Relaxed structures from a DFT study of an O vacancy near the interface of Al2O3 on As-terminated In0.5Ga0.5As(001)

They can include metastable forms and reference structures, such as a clean host or a free molecule. Learned potentials proposed many of the starting structures, and made any amorphous part.

A periodic cell (Al116As112Ga48H8In48O161), relaxed in HSE06:
493
Lattice="11.849 11.7451 0 -11.849 11.7451 0 -0.5169 -0.4714 31.2563" pbc="T T T"
As 4.155 4.726 0.2
As -10.911 12.471 0.222
As 0.946 12.486 0.218
As -3.903 13.808 0.242
As 7.945 13.808 0.238
As 4.158 16.471 0.192
As -3.723 7.731 0.275
As -3.723 19.478 0.269
As -1.193 4.834 0.402
H 5.255 5.76 0.388
As -1.2 16.574 0.386
H 5.258 17.505 0.385
As 0.673 6.499 0.501
As 0.665 18.24 0.478
As -8.376 9.356 0.626
As 3.468 9.358 0.632
As -2.243 9.687 0.648
As 9.606 9.686 0.644
In -6.054 8.72 1.546
In 5.796 8.721 1.543
In -0.038 2.75 1.556
Ga -9.181 11.477 1.607
Ga 2.667 11.483 1.608
In -0.043 14.501 1.556
In -6.121 14.695 1.669
In 5.728 14.696 1.666
Ga -3.319 11.744 1.753
Ga 8.532 11.743 1.753
Ga 2.632 5.718 1.904
Ga -2.839 5.927 1.873
In -0.148 8.609 1.885
Ga 2.627 17.466 1.888
Ga -2.839 17.671 1.865
In -0.145 20.348 1.874
As -7.725 13.065 3.01
As 4.125 13.068 3.012
As -4.466 4.406 3.115
As -1.758 13.137 3.108
As 10.092 13.136 3.108
As -4.465 16.152 3.114
As 4.192 7.201 3.177
As -4.602 10.171 3.205
As 7.247 10.171 3.205
As 4.188 18.943 3.172
As 1.421 4.111 3.29
As 1.398 10.136 3.297
As 1.421 15.862 3.285
As 1.398 21.875 3.293
As -1.702 7.289 3.515
As -1.701 19.033 3.507
In -6.19 11.667 4.637
In 5.659 11.668 4.638
Ga -3.155 14.573 4.59
Ga 8.694 14.572 4.59
In 5.718 5.724 4.686
Ga 2.805 8.641 4.683
In -0.258 11.618 4.663
In 11.592 11.614 4.66
Ga -8.996 14.469 4.685
Ga 2.851 14.474 4.683
In 5.715 17.468 4.684
Ga 2.805 20.383 4.681
In -0.124 5.642 4.767
Ga -3.198 8.752 4.772
Ga 8.653 8.75 4.769
In -0.125 17.389 4.766
As -7.719 10.16 6.14
As 4.13 10.162 6.143
As -10.428 13.029 6.125
As 1.421 13.034 6.126
As -4.529 13.1 6.084
As 7.32 13.1 6.085
As -1.817 4.237 6.161
As 4.178 4.213 6.164
As -4.566 7.222 6.162
As 1.45 7.178 6.171
As -1.806 10.188 6.204
As 10.044 10.187 6.202
As -1.817 15.982 6.161
As 4.176 15.959 6.164
As 1.45 18.923 6.171
As -4.563 18.967 6.164
In -0.17 2.774 7.592
Ga 2.795 5.7 7.615
Ga -3.174 5.753 7.615
In -6.132 8.703 7.638
In -0.184 8.658 7.612
In 5.718 8.704 7.639
Ga -9.087 11.586 7.639
Ga 2.762 11.589 7.641
Ga -3.179 11.657 7.618
Ga 8.672 11.657 7.617
In -6.083 14.518 7.646
In -0.171 14.522 7.595
In 5.765 14.519 7.646
Ga 2.794 17.447 7.617
Ga -3.173 17.497 7.617
In -0.183 20.403 7.612
As -4.525 4.287 9.104
As 1.403 4.258 9.073
As -1.804 7.212 9.091
As 4.136 7.184 9.073
As -10.447 10.12 9.107
As 1.401 10.12 9.106
As -4.523 10.175 9.091
As 7.328 10.176 9.092
As -7.701 13.055 9.106
As -1.784 13.085 9.074
As 4.147 13.059 9.108
As 10.067 13.085 9.074
As -4.525 16.03 9.105
As 1.403 16.006 9.075
As 4.136 18.932 9.074
As -1.801 18.957 9.092
Ga -3.128 2.819 10.536
Ga 2.776 2.803 10.548
In -0.227 5.703 10.542
Ga -3.13 14.561 10.539
In -0.225 17.45 10.546
In -0.198 -0.135 10.551
In 5.698 5.735 10.578
Ga 2.765 8.617 10.555
Ga -3.161 8.708 10.571
Ga 8.691 8.709 10.571
In -6.099 11.609 10.605
In -0.201 11.609 10.551
In 5.75 11.611 10.603
Ga 2.775 14.553 10.55
In 5.699 17.483 10.578
Ga 2.767 20.364 10.558
As -4.554 7.223 12.016
As 1.357 7.159 12.011
As -7.671 10.057 12.003
As 4.177 10.056 11.997
As -10.472 13.12 12.001
As -4.49 13.137 12.029
As 1.374 13.122 11.998
As 7.36 13.143 12.025
As 1.36 18.908 12.014
As -4.554 18.969 12.013
As -1.772 4.217 12.055
As 4.123 4.247 12.066
As -1.777 10.168 12.053
As 10.076 10.17 12.053
As -1.773 15.961 12.055
As 4.123 15.999 12.068
Ga -9.062 11.59 13.326
Ga 2.785 11.589 13.317
Ga -3.199 5.711 13.42
Ga -3.2 17.457 13.416
Ga 2.668 5.67 13.503
In -0.195 8.65 13.505
Ga -3.098 11.719 13.506
Ga 8.753 11.725 13.498
Ga 2.671 17.423 13.509
In -0.188 20.402 13.508
In -0.172 2.791 13.603
In -6.105 8.642 13.599
In 5.744 8.643 13.593
In -0.174 14.535 13.603
In -6.063 14.578 13.554
In 5.789 14.584 13.552
As -10.428 10.242 14.836
As 1.415 10.24 14.822
As -7.711 12.995 14.81
As 4.138 12.996 14.794
As -1.883 7.147 14.88
As 4.006 7.129 14.941
As -4.453 10.256 14.912
As 7.394 10.266 14.898
As -1.879 18.894 14.873
As 4.007 18.883 14.956
As -1.72 1.343 15.149
As -4.551 4.418 15.06
As 1.376 15.99 15.144
As -4.548 16.158 15.055
As 1.377 4.242 15.151
As -1.72 13.084 15.151
Ga -3.077 8.769 16.337
Ga 8.773 8.777 16.313
Ga -9.008 8.867 16.316
Ga 2.841 8.865 16.291
In -6.23 11.54 16.386
In 5.616 11.547 16.376
Ga -9.074 14.272 16.431
Ga 2.778 14.275 16.414
Ga -3.162 2.93 16.466
In -0.331 5.792 16.488
Ga -3.154 14.681 16.468
In -0.332 17.537 16.483
In 5.507 5.721 16.57
In -11.941 11.516 16.618
In -0.088 11.511 16.616
In 5.503 17.468 16.586
As 0.735 7.985 17.504
As 6.568 7.973 17.51
As 0.726 19.731 17.511
As -5.274 7.961 17.557
H -3.426 12.077 17.734
H 8.43 12.064 17.716
As 4.569 15.255 17.748
As -9.733 12.319 17.796
As 2.125 12.317 17.777
As -4.536 13.112 17.761
As 7.321 13.099 17.764
As -7.282 15.263 17.766
As -1.208 9.467 17.93
As -7.155 9.594 17.9
As 4.681 9.594 17.866
As -1.219 21.217 17.92
As -1.867 16.255 18.244
As -1.866 4.516 18.261
H 1.057 7.684 18.953
H 1.035 19.43 18.963
Al 3.005 15.702 19.429
Al 3.01 3.957 19.45
O -2.268 11.504 19.749
O 9.597 11.526 19.737
O 1.397 16.402 19.74
O 1.41 4.67 19.764
O -4.969 17.65 19.828
Al -0.167 3.761 19.873
O -4.965 5.882 19.874
Al 6.919 7.849 19.903
Al -0.172 15.489 19.856
O -0.003 1.975 19.985
Al -3.212 5.717 19.995
Al -4.953 7.811 19.965
O -0.015 13.702 19.951
Al -3.214 17.462 19.973
Al -10.283 12.799 20.094
Al 1.568 12.806 20.069
O -4.916 9.588 20.232
O 6.946 9.62 20.183
Al -4.393 13.482 20.187
Al 7.468 13.483 20.193
O -7.353 12.09 20.339
O 4.516 12.086 20.306
O -3.073 19.235 20.395
Al -1.451 1.065 20.501
O -2.717 2.351 20.523
O -3.071 7.479 20.457
Al -3.534 10.663 20.527
Al 8.335 10.676 20.509
Al -1.459 12.798 20.49
O -2.727 14.08 20.517
O 3.8 16.933 20.519
O 3.825 5.172 20.566
Al -6.246 10.803 20.608
Al 5.631 10.822 20.62
O 2.751 14.246 20.646
O -9.102 14.25 20.67
O -5.759 14.532 20.708
O 6.09 14.515 20.68
Al -7.353 13.703 20.771
Al 4.502 13.692 20.766
Al 5.478 5.757 20.877
O -4.748 11.902 20.929
Al -6.36 5.655 20.953
Al 2.138 5.85 21.048
O 7.128 11.909 20.954
Al 2.131 17.592 21.024
O 5.459 7.521 21.09
O -6.378 7.449 21.161
O -10.723 11.625 21.294
O 1.144 11.643 21.282
O 2.645 7.528 21.408
O 2.633 19.269 21.415
O -0.716 3.897 21.595
O -3.122 4.978 21.645
O 0.401 6.402 21.607
O -0.701 15.603 21.587
O -3.102 16.71 21.601
O 0.39 18.133 21.593
Al -1.973 8.278 21.664
Al -2.008 19.997 21.657
O -0.281 8.914 21.831
O -2.703 9.892 21.888
O 9.141 9.882 21.867
O -0.308 20.626 21.854
Al -2.516 3.326 22.023
Al -7.699 8.295 22.019
Al 4.151 8.327 22.012
O -7.12 10.018 22.015
O 4.742 10.041 22.016
Al -2.515 15.07 22.008
O -1.356 0.749 22.276
O -1.346 12.5 22.272
Al 1.097 7.868 22.384
Al 0.664 10.42 22.367
Al 6.167 15.19 22.404
O -5.605 16.876 22.402
Al 1.083 19.587 22.399
Al 0.643 22.137 22.374
O 1.996 4.77 22.503
O -7.43 14.401 22.505
O 4.414 14.377 22.493
Al -5.67 15.077 22.455
O 1.995 16.513 22.481
Al 0.201 4.998 22.633
O -4.058 14.303 22.637
O 7.778 14.335 22.625
Al 0.198 16.729 22.618
Al 2.715 3.199 22.726
Al 2.722 14.948 22.704
Al -3.921 17.643 22.918
Al -3.772 5.962 22.978
O -2.458 7.209 23.037
O 1.942 9.411 23.029
O -2.585 18.923 22.982
O -9.933 9.39 23.051
Al -2.102 10.897 23.212
Al 9.726 10.859 23.217
Al -0.425 1.835 23.328
O 1.241 2.434 23.296
Al -0.425 13.61 23.317
O 1.249 14.189 23.288
Al -7.054 10.971 23.574
Al 4.795 10.984 23.578
O -1.739 2.991 23.672
O -7.737 7.718 23.727
O 4.105 7.731 23.718
O -1.751 14.745 23.665
O -0.428 10.756 23.815
O -5.955 12.49 23.761
O 5.894 12.49 23.76
O -0.45 22.48 23.818
O -3.377 11.801 24.002
O 8.462 11.786 23.997
Al -4.384 13.253 24.019
Al 7.461 13.252 23.986
O 1.24 7.313 24.083
O -8.308 12.254 24.111
O 3.539 12.266 24.105
O 1.251 19.014 24.091
O -4.717 7.073 24.181
O -4.765 18.788 24.241
O -0.388 5.172 24.325
O -5.722 14.896 24.31
O 6.121 14.928 24.276
O -0.397 16.906 24.305
O -3.484 4.878 24.414
O -5.709 10.005 24.363
O 6.126 10.004 24.365
Al -7.213 13.684 24.432
Al 4.642 13.701 24.396
O -3.53 16.601 24.379
O -2.784 9.493 24.532
O 9.033 9.453 24.511
O 3.223 3.295 24.607
Al -2.995 7.782 24.648
Al -9.263 8.554 24.561
Al 2.586 8.582 24.556
O 3.234 15.061 24.592
Al -3.051 19.475 24.617
Al -6.422 7.198 24.765
Al 5.388 7.185 24.785
O -8.075 9.963 24.848
O 3.767 9.979 24.849
Al -1.847 4.262 24.908
Al -4.138 10.486 24.949
Al 7.7 10.47 24.944
Al -1.886 16.035 24.886
O -0.01 1.39 24.999
O -0.008 13.168 24.994
Al -5.139 4.626 25.092
Al -5.172 16.388 25.092
Al 1.538 2.385 25.2
Al 1.546 14.161 25.183
O 5.154 17.238 25.238
O 5.103 5.478 25.254
Al 0.825 6.11 25.319
Al 0.846 17.784 25.322
Al -11.973 11.456 25.396
Al -0.113 11.488 25.392
Al -8.821 11.444 25.664
Al 3.029 11.467 25.66
Al 3.591 4.611 25.8
O -3.952 13.418 25.813
O 7.9 13.425 25.789
Al 3.634 16.367 25.784
O 2.475 5.904 25.94
O -10.487 10.739 25.935
O 1.365 10.757 25.934
O 2.515 17.655 25.935
O -2.269 18.739 25.944
O -2.279 7.03 25.992
Al -6.519 9.848 25.985
Al 5.317 9.851 25.986
O 0.991 3.672 26.235
O 4.948 13.735 26.231
O 1.006 15.469 26.209
O -6.483 8.088 26.303
O 5.327 8.093 26.314
O 2.23 8.444 26.309
O -9.38 13.043 26.273
O 2.466 13.069 26.262
O -6.908 13.729 26.256
O 2.238 20.182 26.315
O -1.981 15.206 26.44
O -1.97 3.437 26.454
O -1.506 11.814 26.481
O 10.33 11.788 26.48
Al -2.33 1.658 26.603
O -4.73 10.262 26.585
O 7.107 10.265 26.583
Al -2.325 13.425 26.603
Al 6.558 14.078 26.749
O 6.83 15.84 26.741
O -5.032 15.853 26.741
Al -5.295 14.092 26.756
O 0.305 6.719 26.907
O -7.421 11.114 26.865
O 4.42 11.124 26.867
O 0.318 18.433 26.899
Al -1.236 19.285 27.22
Al -1.242 7.568 27.267
O -0.69 9.266 27.28
Al 1.149 9.569 27.337
O -0.692 20.988 27.257
Al 1.148 21.296 27.338
O 3.504 3.856 27.446
O 3.534 15.611 27.429
Al 2.153 6.994 27.47
Al -8.347 13.78 27.528
Al 3.514 13.794 27.51
Al 2.17 18.728 27.463
Al 1.119 3.653 27.97
Al -6.618 7.617 28.039
Al 5.21 7.62 28.047
Al -1.206 10.846 27.986
Al 10.632 10.815 27.983
Al 1.124 15.418 27.952
O 3.835 6.531 28.246
Al -4.148 10.028 28.25
Al 7.687 10.023 28.245
O 3.857 18.276 28.243
Al -2.146 3.697 28.309
Al -5.075 4.843 28.338
Al -2.146 15.465 28.299
Al -5.089 16.595 28.341
O -2.473 1.925 28.372
O -5.24 6.578 28.421
O 6.587 6.581 28.427
O -3.446 8.475 28.4
O 8.384 8.47 28.383
O -11.378 11.116 28.374
O 0.482 11.146 28.37
O -2.469 13.693 28.37
O -4.946 13.781 28.421
O 6.904 13.766 28.412
O 1.86 2.122 28.609
O 1.792 8.461 28.65
Al -7.087 11.223 28.628
Al 4.757 11.229 28.629
O 1.865 13.891 28.594
O -0.485 4.096 28.678
O 1.687 5.287 28.701
O -2.791 11.13 28.703
O 9.052 11.112 28.704
O -0.479 15.861 28.655
O -3.38 16.667 28.745
O 1.706 17.04 28.687
O 1.793 20.187 28.65
O -3.37 4.907 28.751
O -1.496 6.759 28.843
O -7.126 9.157 28.764
O 4.713 9.165 28.772
O -1.5 18.509 28.812
O -7.389 13.083 28.889
O 4.46 13.093 28.876
Al 3.617 4.893 28.966
O -5.293 11.183 28.997
O 6.55 11.18 29
Al 3.635 16.638 28.957
Al -3.401 6.862 29.1
Al -3.406 18.609 29.088
O -8.859 11.035 29.168
O 2.993 11.051 29.181
Al 7.997 12.546 29.197
Al -3.849 12.56 29.195
O -6.423 15.843 29.205
O 5.44 15.843 29.204
Al -10.287 12.195 29.34
Al 1.571 12.221 29.338
Al -0.069 17.49 29.316
Al -0.08 5.721 29.351
Al -8.769 9.274 29.57
Al 3.074 9.289 29.579
Al -6.179 14.102 29.689
Al 5.676 14.101 29.683
H -2.357 9.434 30.472
H -2.361 21.18 30.468
